Relaxed point defects in BaSnLi2Se4 (I-42m)

Each is one defect in a periodic cell, named by the atoms that it adds and removes. Nearby atoms may have rearranged, and its site needn't be the most stable one. Unless it was free, the lattice is the bulk crystal's, which may come from another functional.

One Se vacancy (Ba6Li12Se23Sn6, charge +2), loosely relaxed in r2SCAN:
47
Lattice="-7.1397 0 8.5706 -7.1397 0 -8.5706 -3.5699 -10.7096 -4.2853" pbc="T T T"
Se -9.207 -4.99 -7.119
Se -12.159 -9.166 -7.015
Li -7.082 -10.61 -6.424
Li -10.588 -7.07 -6.38
Li -7.079 -3.605 -6.408
Li -14.382 -10.62 -6.342
Se -8.546 -8.566 -5.775
Se -8.593 -1.475 -5.796
Se -12.81 -5.784 -5.735
Se -5.613 -5.686 -5.743
Sn -7.093 -7.131 -4.27
Ba -10.756 -3.618 -4.336
Ba -10.607 -10.633 -4.173
Sn -14.314 -7.184 -4.248
Sn -7.736 -0.549 -3.689
Se -5.624 -8.631 -2.807
Se -8.58 -5.671 -2.828
Se -12.792 -1.457 -2.823
Se -5.624 -1.426 -2.784
Se -12.936 -8.655 -2.696
Se -15.778 -5.773 -2.729
Li -3.798 -6.873 -2.48
Li -14.314 -3.562 -2.215
Li -7.171 -10.694 -2.139
Li -10.717 -7.145 -2.141
Li -7.116 -3.597 -2.054
Se -2.167 -2.106 -1.556
Se -9.227 -9.228 -1.471
Se -12.167 -4.989 -1.528
Se -5.07 -4.992 -1.458
Se -9.185 -1.987 -1.5
Sn -10.726 -3.539 -0.058
Ba -14.222 -7.066 0.041
Ba -7.148 -7.132 -0.007
Sn -3.558 -3.568 -0.02
Se -12.147 -9.239 1.413
Se -9.234 -4.962 1.394
Se -12.164 -2.029 1.412
Se -4.991 -2.126 1.476
Li -10.388 -0.255 1.885
Li -10.691 -7.12 2.078
Li -7.049 -3.619 2.075
Se -8.465 -1.552 2.806
Se -8.687 -8.576 2.858
Ba -10.666 -3.548 4.247
Sn -7.099 -0.005 4.269
Ba -7.216 -0.046 8.429

One Se vacancy (Ba6Li12Se23Sn6, charge -2), loosely relaxed in r2SCAN:
47
Lattice="-7.1397 0 8.5706 -7.1397 0 -8.5706 -3.5699 -10.7096 -4.2853" pbc="T T T"
Sn -10.442 -10.4 -8.85
Ba -7.104 -7.094 -8.46
Ba -7.254 -0.091 -8.488
Se -12.247 -9.34 -7.151
Se -9.326 -5.065 -7.093
Li -10.794 -7.261 -6.559
Li -14.327 -10.654 -6.452
Se -8.709 -8.682 -6.251
Li -7.153 -3.63 -6.29
Se -12.845 -5.702 -5.682
Se -5.708 -5.721 -5.724
Se -8.514 -1.564 -5.665
Ba -10.574 -10.635 -4.493
Ba -3.681 -3.575 -4.274
Sn -7.252 -7.377 -4.159
Sn -14.31 -7.178 -4.246
Ba -10.637 -3.565 -4.248
Se -5.741 -1.512 -2.877
Se -12.811 -1.439 -2.836
Se -12.886 -8.643 -2.743
Se -15.757 -5.749 -2.727
Se -8.698 -5.523 -2.64
Se -5.283 -8.705 -2.465
Li -3.685 -0.065 -2.312
Li -3.71 -6.885 -2.206
Li -14.305 -3.552 -2.18
Li -7.241 -3.471 -2.2
Li -10.684 -7.03 -2.102
Se -9.225 -9.245 -1.558
Se -2.107 -2.138 -1.513
Se -12.243 -4.951 -1.426
Se -5.104 -4.935 -1.425
Se -9.333 -1.969 -1.348
Sn -10.666 -10.687 -0.047
Ba -7.103 -7.173 -0.04
Sn -10.705 -3.566 0.034
Sn -3.574 -3.534 0.024
Se -12.135 -9.278 1.45
Se -9.234 -5.024 1.494
Se -12.16 -2.08 1.514
Se -4.998 -2.055 1.491
Li -10.365 -0.274 1.724
Li -7.077 -3.577 2.082
Li -10.77 -7.098 2.209
Li -3.328 -0.012 2.314
Se -8.511 -1.542 2.837
Se -8.686 -8.613 2.913

One Se vacancy (Ba6Li12Se23Sn6, charge +1, atomic moments summing to 0.7 μB), loosely relaxed in r2SCAN:
47
Lattice="-7.1397 0 8.5706 -7.1397 0 -8.5706 -3.5699 -10.7096 -4.2853" pbc="T T T"
Se -12.117 -9.082 -7.122
Se -9.221 -5.009 -7.12
Li -14.316 -10.575 -6.393
Li -7.074 -10.628 -6.44
Li -10.618 -7.078 -6.403
Li -7.115 -3.573 -6.406
Se -8.599 -1.436 -5.879
Se -8.547 -8.566 -5.769
Se -12.807 -5.756 -5.682
Se -5.628 -5.678 -5.738
Ba -10.639 -10.655 -4.257
Sn -7.103 -7.122 -4.272
Ba -10.72 -3.582 -4.33
Sn -14.312 -7.188 -4.239
Sn -7.825 -0.643 -3.636
Se -5.543 -1.36 -2.878
Se -5.637 -8.625 -2.811
Se -8.567 -5.659 -2.812
Se -12.785 -1.439 -2.83
Se -12.944 -8.682 -2.702
Se -15.794 -5.799 -2.712
Li -3.81 -6.886 -2.447
Li -14.277 -3.598 -2.199
Li -10.734 -7.122 -2.138
Li -7.049 -3.541 -2.12
Se -9.172 -2.001 -1.654
Se -2.127 -2.135 -1.551
Se -9.23 -9.222 -1.498
Se -12.171 -5.002 -1.476
Se -5.069 -4.987 -1.452
Ba -7.168 -7.111 0.018
Sn -3.554 -3.564 -0.014
Sn -10.702 -3.519 0.013
Ba -14.213 -7.068 0.051
Se -12.133 -9.247 1.42
Se -5.027 -2.134 1.45
Se -9.251 -5.026 1.5
Se -12.203 -2.032 1.517
Li -10.434 -0.266 1.935
Li -10.691 -7.132 2.124
Li -7.078 -3.649 2.099
Li -3.599 -0.001 2.134
Se -8.466 -1.549 2.793
Se -8.674 -8.599 2.878
Ba -10.68 -3.542 4.248
Sn -7.096 -0.002 4.251
Ba -7.189 -0.077 8.472

One Ba vacancy (Ba5Li12Se24Sn6, charge -2), relaxed in r2SCAN:
47
Lattice="-7.1397 0 8.5706 -7.1397 0 -8.5706 -3.5699 -10.7096 -4.2853" pbc="T T T"
Se -9.225 -9.212 -9.902
Ba -7.145 -7.105 -8.57
Se -9.251 -4.996 -7.137
Se -12.178 -9.276 -7.036
Li -10.688 -7.15 -6.482
Li -7.154 -3.481 -6.497
Li -7.042 -10.675 -6.388
Se -12.794 -5.689 -5.802
Se -8.581 -8.573 -5.723
Se -5.711 -5.683 -5.719
Se -8.613 -1.497 -5.623
Sn -14.299 -7.162 -4.369
Ba -10.715 -10.705 -4.285
Ba -10.711 -3.589 -4.295
Ba -3.575 -3.542 -4.287
Sn -7.136 -0.002 -4.254
Sn -7.117 -7.162 -4.206
Se -12.803 -1.494 -2.955
Se -12.834 -8.568 -2.847
Se -5.647 -8.634 -2.8
Se -8.616 -5.675 -2.782
Se -5.66 -1.437 -2.751
Li -3.528 -7.23 -2.261
Li -14.37 -10.673 -2.208
Li -10.72 -7.147 -2.106
Li -7.132 -3.57 -2.148
Li -14.251 -3.484 -2.091
Li -10.798 -0.038 -2.088
Se -9.229 -9.288 -1.544
Se -5.016 -5.073 -1.495
Se -2.075 -2.101 -1.519
Se -12.161 -5.002 -1.436
Se -9.261 -2.139 -1.425
Sn -3.546 -3.55 -0.095
Ba -7.143 -7.202 -0.003
Sn -10.731 -3.551 0.087
Se -12.183 -9.208 1.322
Se -5.006 -2.125 1.411
Se -9.26 -5.072 1.494
Se -12.196 -2.089 1.502
Li -7.139 -3.567 2.129
Li -3.467 -0.042 2.056
Li -10.739 -7.229 2.23
Se -8.615 -1.442 2.746
Se -8.634 -8.638 2.804
Sn -7.144 -0.005 4.241
Se -8.559 -5.67 5.707

One Ba vacancy (Ba5Li12Se24Sn6, charge -1, atomic moments summing to 0.6 μB), loosely relaxed in r2SCAN:
47
Lattice="-7.1397 0 8.5706 -7.1397 0 -8.5706 -3.5699 -10.7096 -4.2853" pbc="T T T"
Se -9.23 -9.202 -9.895
Ba -7.154 -7.086 -8.564
Sn -10.696 -10.698 -8.523
Se -9.248 -4.984 -7.132
Se -12.181 -9.27 -7.029
Li -10.682 -7.144 -6.488
Li -7.144 -3.474 -6.488
Li -7.051 -10.653 -6.385
Se -12.785 -5.686 -5.801
Se -8.585 -8.574 -5.738
Se -5.712 -5.683 -5.725
Se -8.597 -1.495 -5.604
Sn -14.286 -7.149 -4.358
Ba -10.712 -10.703 -4.285
Ba -10.703 -3.605 -4.275
Ba -3.583 -3.56 -4.293
Sn -7.122 -7.164 -4.222
Se -12.835 -8.57 -2.836
Se -5.638 -8.642 -2.821
Se -8.614 -5.692 -2.78
Se -5.654 -1.448 -2.753
Li -3.528 -7.235 -2.263
Li -14.382 -10.661 -2.222
Li -7.138 -3.587 -2.15
Li -10.718 -7.144 -2.112
Li -14.249 -3.496 -2.097
Li -10.791 -0.054 -2.077
Se -9.224 -9.287 -1.542
Se -5.023 -5.079 -1.5
Se -2.094 -2.096 -1.521
Se -12.164 -5.002 -1.442
Se -9.252 -2.146 -1.432
Sn -3.56 -3.56 -0.085
Ba -7.139 -7.198 0.002
Sn -10.727 -3.557 0.076
Se -12.177 -9.214 1.323
Se -5.006 -2.124 1.429
Se -9.26 -5.075 1.5
Se -12.193 -2.073 1.48
Li -7.137 -3.579 2.122
Li -3.457 -0.046 2.062
Li -10.759 -7.22 2.232
Se -8.62 -1.453 2.744
Se -8.628 -8.627 2.806
Sn -7.147 -0.002 4.215
Se -5.683 -1.486 5.626
Se -8.563 -5.667 5.709

One Sn vacancy (Ba6Li12Se24Sn5, charge -4), relaxed in r2SCAN:
47
Lattice="-7.1397 0 8.5706 -7.1397 0 -8.5706 -3.5699 -10.7096 -4.2853" pbc="T T T"
Se -9.146 -9.206 -10.164
Ba -7.243 -7.248 -8.69
Ba -7.143 -0.004 -8.239
Se -9.326 -5.172 -7.15
Se -12.28 -9.196 -6.978
Li -14.239 -10.586 -6.459
Li -10.865 -7.231 -6.496
Li -7.29 -3.529 -6.442
Se -8.707 -1.565 -5.905
Se -8.539 -8.571 -5.789
Se -12.884 -5.585 -5.715
Se -5.695 -5.645 -5.741
Ba -10.618 -3.487 -4.406
Sn -14.274 -7.192 -4.302
Sn -7.135 -7.126 -4.278
Ba -3.667 -3.474 -4.161
Se -12.676 -8.549 -2.875
Se -5.72 -8.56 -2.761
Se -8.574 -5.637 -2.816
Se -12.789 -1.426 -2.828
Se -5.594 -1.522 -2.697
Li -10.644 -7.098 -2.179
Li -14.195 -3.578 -2.193
Li -3.617 -0.137 -2.161
Li -14.319 -10.589 -2.133
Li -3.4 -7.216 -2.098
Li -6.979 -3.512 -2.14
Se -9.229 -9.264 -1.485
Se -12.16 -5.05 -1.454
Se -9.296 -2.162 -1.533
Se -4.945 -5.145 -1.424
Se -1.968 -2.169 -1.419
Ba -7.145 -0.007 -0.326
Sn -10.707 -10.692 -0.005
Sn -10.712 -3.572 0.001
Sn -3.56 -3.542 0.01
Ba -7.045 -7.231 0.108
Se -5.164 -2.157 1.411
Se -12.181 -9.255 1.473
Se -9.258 -5.041 1.456
Se -12.121 -2.145 1.52
Li -10.771 -7.094 2.166
Li -7.218 -3.567 2.169
Li -3.514 -0.131 2.161
Se -8.624 -1.424 2.82
Se -8.745 -8.55 2.859
Se -8.527 -5.585 5.68

One Sn vacancy (Ba6Li12Se24Sn5, charge -3, atomic moments summing to 0.6 μB), relaxed in r2SCAN:
47
Lattice="-7.1397 0 8.5706 -7.1397 0 -8.5706 -3.5699 -10.7096 -4.2853" pbc="T T T"
Ba -10.709 -10.703 -12.578
Se -9.169 -9.245 -10.091
Ba -7.215 -7.227 -8.644
Se -12.251 -9.245 -7.073
Se -9.314 -5.126 -7.12
Li -14.236 -10.622 -6.475
Li -10.832 -7.247 -6.517
Li -7.263 -3.501 -6.408
Se -8.556 -8.577 -5.791
Se -5.695 -5.651 -5.754
Se -8.676 -1.497 -5.81
Se -12.871 -5.62 -5.74
Ba -10.65 -3.51 -4.361
Sn -14.283 -7.162 -4.292
Sn -7.14 -7.129 -4.287
Ba -3.645 -3.491 -4.203
Se -12.712 -8.566 -2.889
Se -5.712 -8.561 -2.774
Se -8.576 -5.643 -2.818
Se -5.604 -1.49 -2.757
Se -12.801 -1.433 -2.82
Li -10.658 -7.11 -2.187
Li -14.219 -3.579 -2.167
Li -7.011 -3.495 -2.176
Li -3.607 -0.11 -2.167
Li -14.315 -10.612 -2.128
Li -3.441 -7.236 -2.069
Se -9.237 -9.267 -1.492
Se -12.164 -5.052 -1.465
Se -9.286 -2.156 -1.521
Se -4.969 -5.114 -1.446
Se -1.993 -2.154 -1.395
Ba -7.144 -0.008 -0.281
Sn -10.706 -10.698 -0.006
Sn -10.713 -3.574 -0.002
Sn -3.568 -3.565 0.001
Ba -7.075 -7.215 0.069
Se -5.112 -2.131 1.409
Se -12.171 -9.26 1.479
Se -9.254 -5.039 1.464
Se -12.131 -2.138 1.507
Li -7.194 -3.562 2.145
Li -10.753 -7.108 2.169
Li -3.514 -0.087 2.175
Se -8.614 -1.429 2.808
Se -8.698 -8.572 2.865
Se -8.558 -5.617 5.719

One interstitial Se atom (Ba6Li12Se25Sn6, charge -2), loosely relaxed in r2SCAN:
49
Lattice="-7.1397 0 8.5706 -7.1397 0 -8.5706 -3.5699 -10.7096 -4.2853" pbc="T T T"
Se -9.438 -9.336 -9.96
Ba -7.234 -7.247 -8.594
Ba -7.153 -0.08 -8.587
Se -9.244 -5.08 -7.216
Li -6.888 -3.79 -6.768
Se -11.835 -8.945 -6.653
Li -14.05 -10.529 -6.194
Se -8.206 -1.861 -6.162
Li -10.548 -6.953 -6.098
Se -5.599 -5.769 -5.826
Se -8.516 -8.613 -5.719
Se -12.809 -5.567 -5.601
Ba -10.573 -3.259 -4.362
Sn -14.289 -7.109 -4.254
Sn -7.086 -7.134 -4.294
Ba -3.677 -3.575 -4.292
Se -10.246 -0.022 -4.292
Sn -7.609 -0.05 -4.293
Se -5.636 -8.608 -2.868
Se -8.619 -5.692 -2.894
Se -5.863 -1.446 -2.885
Se -12.922 -8.617 -2.749
Se -12.987 -1.553 -2.736
Li -7.239 -10.681 -2.346
Li -10.807 -7.079 -2.178
Li -14.358 -3.625 -2.188
Li -3.708 -0.054 -2.241
Li -3.559 -7.196 -2.131
Li -7.128 -3.617 -2.142
Se -2.23 -2.14 -1.558
Se -9.433 -9.191 -1.54
Se -5.086 -5.111 -1.485
Se -12.2 -5.024 -1.409
Se -9.165 -2.186 -1.41
Sn -3.617 -3.624 -0.056
Sn -10.607 -3.655 0.008
Ba -7.146 -0.001 0.039
Ba -7.012 -7.461 0.089
Se -12.037 -2.165 1.429
Se -5.073 -2.162 1.403
Se -12.213 -9.312 1.454
Se -9.188 -5.158 1.46
Li -10.691 -7.227 2.073
Li -7.18 -3.608 2.129
Li -10.83 -0.004 2.215
Se -8.654 -1.483 2.821
Se -8.614 -8.61 2.894
Sn -7.152 -0.046 4.281
Se -8.663 -5.69 5.776

One interstitial Se atom (Ba6Li12Se25Sn6, charge -1, atomic moments summing to 0.6 μB), relaxed in r2SCAN:
49
Lattice="-7.1397 0 8.5706 -7.1397 0 -8.5706 -3.5699 -10.7096 -4.2853" pbc="T T T"
Se -9.387 -9.3 -9.976
Ba -7.206 -7.22 -8.597
Sn -10.996 -10.654 -8.475
Se -9.242 -5.063 -7.178
Se -11.894 -8.965 -6.679
Li -6.992 -3.839 -6.638
Li -14.134 -10.675 -6.306
Li -10.567 -6.97 -6.135
Se -8.228 -1.736 -6.056
Se -5.608 -5.772 -5.819
Se -8.53 -8.627 -5.718
Se -12.823 -5.596 -5.653
Se -10.073 -0.211 -4.468
Sn -14.293 -7.123 -4.274
Sn -7.097 -7.142 -4.299
Ba -3.658 -3.579 -4.278
Ba -10.632 -3.403 -4.301
Se -5.63 -8.595 -2.869
Se -8.603 -5.704 -2.861
Se -12.915 -8.616 -2.764
Se -5.83 -1.451 -2.831
Se -12.941 -1.514 -2.747
Li -7.297 -10.602 -2.452
Li -10.797 -7.094 -2.178
Li -14.345 -3.606 -2.182
Li -3.659 -0.047 -2.217
Li -3.562 -7.162 -2.134
Li -7.153 -3.621 -2.102
Se -9.42 -9.193 -1.525
Se -5.078 -5.09 -1.47
Se -12.204 -5.025 -1.451
Se -2.196 -2.136 -1.531
Se -9.21 -2.182 -1.382
Ba -7.031 -7.413 0.04
Sn -10.683 -3.646 0.03
Sn -3.607 -3.608 -0.04
Ba -7.17 -0.007 0.051
Se -12.207 -9.3 1.448
Se -5.046 -2.143 1.434
Se -9.223 -5.134 1.467
Se -12.152 -2.173 1.466
Li -10.687 -7.228 2.075
Li -7.178 -3.598 2.122
Li -10.808 -0.021 2.199
Se -8.587 -8.625 2.83
Se -8.651 -1.489 2.822
Sn -7.16 -0.043 4.279
Se -8.651 -5.691 5.757
Ba -7.146 -0.028 8.517

One interstitial Ba atom (Ba7Li12Se24Sn6, charge +2), loosely relaxed in r2SCAN:
49
Lattice="-7.1397 0 8.5706 -7.1397 0 -8.5706 -3.5699 -10.7096 -4.2853" pbc="T T T"
Se -9.126 -9.256 -10.143
Se -11.851 -9.105 -7.182
Se -9.165 -5.012 -7.09
Li -6.949 -3.629 -6.548
Li -10.54 -7.104 -6.375
Se -12.805 -5.733 -5.802
Se -5.569 -5.732 -5.74
Se -8.273 -1.622 -5.673
Se -8.476 -8.709 -5.526
Sn -14.272 -7.218 -4.344
Ba -10.696 -3.804 -4.33
Ba -10.606 -0.004 -4.289
Sn -6.858 0.001 -4.289
Ba -3.734 -10.641 -4.227
Sn -7.054 -7.071 -4.211
Li -7.706 -10.116 -3.341
Se -12.793 -8.604 -2.848
Se -8.548 -5.648 -2.766
Se -5.539 -1.434 -2.713
Se -5.728 -8.588 -2.626
Li -7.085 -3.5 -2.278
Li -10.749 -7.107 -2.205
Li -3.462 -0.04 -2.211
Li -14.201 -10.677 -2.079
Li -14.339 -3.689 -2.142
Li -3.548 -7.127 -2.009
Se -9.318 -2.099 -1.662
Se -9.405 -9.166 -1.472
Se -12.176 -5.063 -1.51
Se -2.043 -2.138 -1.453
Se -4.988 -4.934 -1.423
Li -11.282 -0.56 -0.939
Sn -10.67 -3.62 -0.098
Ba -7.292 -0.058 -0.064
Ba -14.257 -7.157 -0.011
Ba -7.119 -6.898 0.023
Sn -3.514 -3.51 0.06
Se -12.071 -1.975 1.226
Se -12.183 -9.226 1.495
Se -9.234 -4.951 1.487
Se -4.889 -1.941 1.544
Li -10.607 -7.196 2.097
Li -7.047 -3.498 2.202
Se -8.488 -8.776 2.722
Se -8.621 -1.474 2.772
Ba -10.674 -3.572 4.308
Sn -7.262 -0.005 4.283
Se -8.613 -5.764 5.676
Se -5.84 -1.573 5.73

One interstitial Sn atom (Ba6Li12Se24Sn7, charge +4), loosely relaxed in r2SCAN:
49
Lattice="-7.1397 0 8.5706 -7.1397 0 -8.5706 -3.5699 -10.7096 -4.2853" pbc="T T T"
Se -9.326 -9.362 -10.166
Ba -7.225 -7.174 -8.652
Sn -10.603 -10.708 -8.515
Se -9.137 -4.917 -7.14
Se -12.021 -9.204 -6.985
Li -6.982 -3.714 -6.568
Li -10.561 -6.936 -6.484
Se -8.624 -8.596 -5.885
Se -12.858 -5.797 -5.922
Se -5.638 -5.74 -5.893
Se -9.165 -1.134 -5.17
Ba -3.741 -10.702 -4.419
Sn -14.163 -7.29 -4.379
Sn -7.161 -7.122 -4.416
Ba -10.807 -3.854 -4.389
Se -12.786 -1.475 -2.964
Se -12.876 -8.842 -2.852
Se -5.743 -8.612 -2.938
Se -8.586 -5.678 -2.888
Se -5.609 -1.536 -2.884
Sn -10.46 -0.211 -2.944
Li -7.273 -10.603 -2.402
Li -3.639 -7.229 -2.27
Li -6.992 -3.686 -2.307
Li -10.694 -7.19 -2.163
Li -14.444 -3.852 -2.217
Li -3.553 -0.032 -2.156
Se -12.257 -5.065 -1.568
Se -4.921 -5.073 -1.55
Se -2.058 -2.174 -1.64
Se -9.207 -9.233 -1.478
Se -9.374 -1.96 -1.327
Ba -7.089 -7.059 -0.173
Sn -10.763 -10.679 -0.137
Sn -3.506 -3.572 -0.09
Sn -10.912 -3.642 0
Ba -6.943 -0.032 0.03
Li -10.698 -0.068 0.221
Se -9.249 -5.014 1.303
Se -12.2 -9.276 1.368
Se -4.951 -2.162 1.433
Se -12.207 -1.976 1.431
Li -10.77 -7.146 1.868
Li -7.104 -3.589 2.027
Se -8.359 -8.987 2.688
Se -8.571 -1.532 2.755
Li -10.725 -0.097 2.919
Ba -10.653 -3.722 4.205
Se -8.644 -5.945 5.556

One interstitial Sn atom (Ba6Li12Se24Sn7, charge +2), relaxed in r2SCAN:
49
Lattice="-7.1397 0 8.5706 -7.1397 0 -8.5706 -3.5699 -10.7096 -4.2853" pbc="T T T"
Se -9.18 -9.213 -9.967
Se -12.189 -9.266 -7.156
Li -7.105 -10.679 -7.004
Se -9.199 -5.012 -7.015
Li -10.714 -7.139 -6.418
Li -6.962 -3.71 -6.422
Li -14.261 -10.668 -6.297
Se -8.535 -8.755 -5.663
Se -12.787 -5.619 -5.722
Se -8.343 -1.586 -5.749
Se -5.625 -5.796 -5.59
Ba -17.68 -10.668 -4.232
Ba -10.86 -10.674 -4.231
Li -7.135 -10.7 -4.237
Sn -7.2 -7.185 -4.193
Sn -14.279 -7.034 -4.229
Ba -10.665 -3.628 -4.199
Ba -3.594 -3.569 -4.206
Sn -7.032 -0.002 -4.241
Se -12.845 -8.511 -2.765
Se -12.776 -1.374 -2.842
Se -5.794 -8.809 -2.735
Se -8.579 -5.683 -2.721
Se -15.726 -5.591 -2.731
Se -5.653 -1.42 -2.701
Li -14.269 -10.666 -2.134
Li -10.834 -6.973 -2.133
Li -14.279 -3.46 -2.101
Li -7.124 -3.53 -2.133
Li -3.498 -7.072 -1.979
Se -9.446 -9.087 -1.47
Se -9.244 -2.106 -1.47
Se -12.201 -4.924 -1.407
Se -2.156 -1.917 -1.356
Se -5.018 -4.942 -1.336
Sn -7.103 -10.676 -0.982
Sn -10.773 -10.64 0.054
Ba -14.221 -7.085 0.053
Ba -7.187 -6.988 0.111
Sn -10.684 -3.529 0.057
Sn -3.483 -3.526 0.09
Se -4.875 -1.865 1.529
Se -12.152 -9.205 1.579
Se -9.271 -4.968 1.578
Se -12.124 -2.106 1.551
Li -10.653 -7.129 2.191
Li -7.181 -3.516 2.298
Se -8.543 -8.527 2.851
Se -8.646 -1.411 2.897

One interstitial Sn atom (Ba6Li12Se24Sn7, charge +3, atomic moments summing to 0.7 μB), loosely relaxed in r2SCAN:
49
Lattice="-7.1397 0 8.5706 -7.1397 0 -8.5706 -3.5699 -10.7096 -4.2853" pbc="T T T"
Se -9.253 -9.303 -10.147
Ba -7.203 -7.152 -8.615
Se -12.006 -9.216 -7.107
Se -9.188 -4.988 -7.139
Li -10.589 -7.021 -6.451
Li -7.137 -3.551 -6.429
Se -12.826 -5.787 -5.876
Se -8.6 -8.606 -5.824
Se -5.681 -5.689 -5.85
Se -8.738 -1.405 -5.606
Sn -14.173 -7.27 -4.357
Sn -7.153 -7.116 -4.36
Ba -10.768 -3.748 -4.37
Sn -7.026 -0.038 -4.328
Sn -10.676 -0.062 -3.183
Se -12.831 -8.834 -2.883
Se -5.755 -8.604 -2.857
Se -8.613 -5.68 -2.857
Se -5.601 -1.507 -2.88
Li -7.052 -3.625 -2.313
Li -10.671 -7.222 -2.156
Li -3.619 -7.209 -2.214
Li -14.398 -3.823 -2.198
Li -3.555 -0.035 -2.152
Se -12.216 -5.088 -1.56
Se -4.966 -5.057 -1.563
Se -2.075 -2.194 -1.595
Se -9.42 -1.915 -1.496
Se -9.145 -9.361 -1.367
Ba -7.085 -7.03 -0.136
Sn -10.839 -3.596 -0.065
Sn -3.531 -3.609 -0.078
Li -10.722 -0.051 0.045
Ba -6.966 -0.073 -0.026
Ba -0.203 -0.021 -0.02
Se -9.249 -4.999 1.318
Se -12.222 -9.267 1.402
Se -4.964 -2.173 1.444
Se -12.148 -1.978 1.392
Li -10.764 -7.143 1.958
Li -3.588 -0.022 1.967
Li -7.109 -3.611 2.075
Se -8.586 -1.521 2.722
Se -8.437 -8.921 2.76
Li -10.692 -0.046 2.793
Ba -10.673 -3.679 4.214
Sn -7.242 -0.04 4.231
Se -8.628 -5.894 5.582
Se -5.829 -1.577 5.735

One interstitial Sn atom (Ba6Li12Se24Sn7, charge +1, atomic moments summing to 0.6 μB), relaxed in r2SCAN:
49
Lattice="-7.1397 0 8.5706 -7.1397 0 -8.5706 -3.5699 -10.7096 -4.2853" pbc="T T T"
Se -9.181 -9.231 -9.957
Sn -10.618 -10.69 -8.474
Ba -7.096 -7.089 -8.512
Se -12.093 -9.196 -7.044
Se -9.148 -5.057 -6.991
Li -14.219 -10.634 -6.365
Li -10.614 -7.128 -6.363
Li -7 -3.702 -6.402
Se -12.78 -5.603 -5.745
Se -8.378 -1.532 -5.708
Se -8.49 -8.79 -5.65
Se -5.606 -5.797 -5.617
Sn -14.274 -7.03 -4.255
Ba -17.707 -10.698 -4.241
Ba -10.827 -10.663 -4.189
Sn -7.171 -7.186 -4.203
Ba -10.646 -3.592 -4.24
Ba -3.594 -3.583 -4.19
Se -12.854 -8.504 -2.78
Se -8.618 -5.709 -2.763
Se -12.778 -1.358 -2.838
Se -5.814 -8.844 -2.744
Se -15.708 -5.598 -2.746
Se -5.651 -1.442 -2.688
Li -3.488 -0.03 -2.674
Li -10.88 -6.934 -2.157
Li -7.109 -3.604 -2.156
Li -14.284 -10.66 -2.136
Li -14.32 -3.43 -2.083
Li -3.489 -7.125 -2.047
Se -5.054 -5.138 -1.58
Se -9.226 -2.1 -1.468
Se -9.521 -8.984 -1.415
Se -12.218 -4.892 -1.415
Se -2.157 -1.953 -1.353
Sn -7.21 -10.609 -0.974
Sn -10.785 -10.624 0.069
Ba -7.138 -7.032 0.073
Sn -3.621 -3.624 0.079
Sn -10.677 -3.516 0.05
Li -3.538 -0.064 0.078
Se -9.233 -4.956 1.549
Se -12.154 -9.191 1.597
Se -12.129 -2.107 1.556
Se -4.861 -1.706 1.678
Li -10.635 -7.12 2.148
Li -7.16 -3.462 2.311
Se -8.548 -8.531 2.842
Se -8.673 -1.386 2.92

Se in place of one Li atom (Ba6Li11Se25Sn6, charge +1), loosely relaxed in r2SCAN:
48
Lattice="-7.1397 0 8.5706 -7.1397 0 -8.5706 -3.5699 -10.7096 -4.2853" pbc="T T T"
Se -9.269 -9.34 -10.283
Sn -10.792 -10.679 -8.622
Ba -7.153 -7.174 -8.519
Se -12.158 -9.195 -7.119
Se -9.275 -5.039 -7.108
Li -14.275 -10.668 -6.441
Li -7.131 -10.696 -6.442
Li -10.707 -7.124 -6.41
Li -7.161 -3.569 -6.432
Se -8.648 -1.459 -5.788
Se -8.57 -8.595 -5.693
Se -12.864 -5.68 -5.683
Se -5.686 -5.693 -5.741
Ba -10.698 -10.706 -4.294
Ba -3.645 -10.701 -4.346
Ba -10.75 -3.57 -4.282
Sn -14.289 -7.184 -4.239
Sn -7.152 -7.087 -4.236
Se -5.675 -1.355 -2.915
Se -12.823 -8.625 -2.772
Se -8.611 -5.626 -2.786
Se -12.791 -1.395 -2.826
Se -5.805 -8.624 -2.645
Se -15.666 -5.687 -2.635
Li -7.208 -3.435 -2.274
Se -3.523 -7.236 -2.194
Li -10.712 -7.127 -2.137
Li -14.179 -3.434 -2.017
Se -5.088 -4.932 -1.62
Se -9.25 -9.245 -1.483
Se -12.19 -5.024 -1.456
Se -9.283 -2.079 -1.465
Se -2.12 -2.136 -1.529
Sn -3.56 -3.604 -0.052
Sn -10.713 -10.694 -0.024
Ba -7.174 -7.083 0.041
Sn -10.726 -3.562 0.005
Se -5.076 -2.189 1.387
Se -12.17 -9.249 1.468
Se -9.283 -5.017 1.494
Se -12.203 -2.097 1.451
Li -10.557 -0.13 1.934
Li -7.161 -3.593 2.122
Li -10.719 -7.138 2.19
Li -3.697 -0.137 2.235
Se -8.611 -8.586 2.84
Se -8.554 -1.491 2.804
Ba -10.705 -3.556 4.244
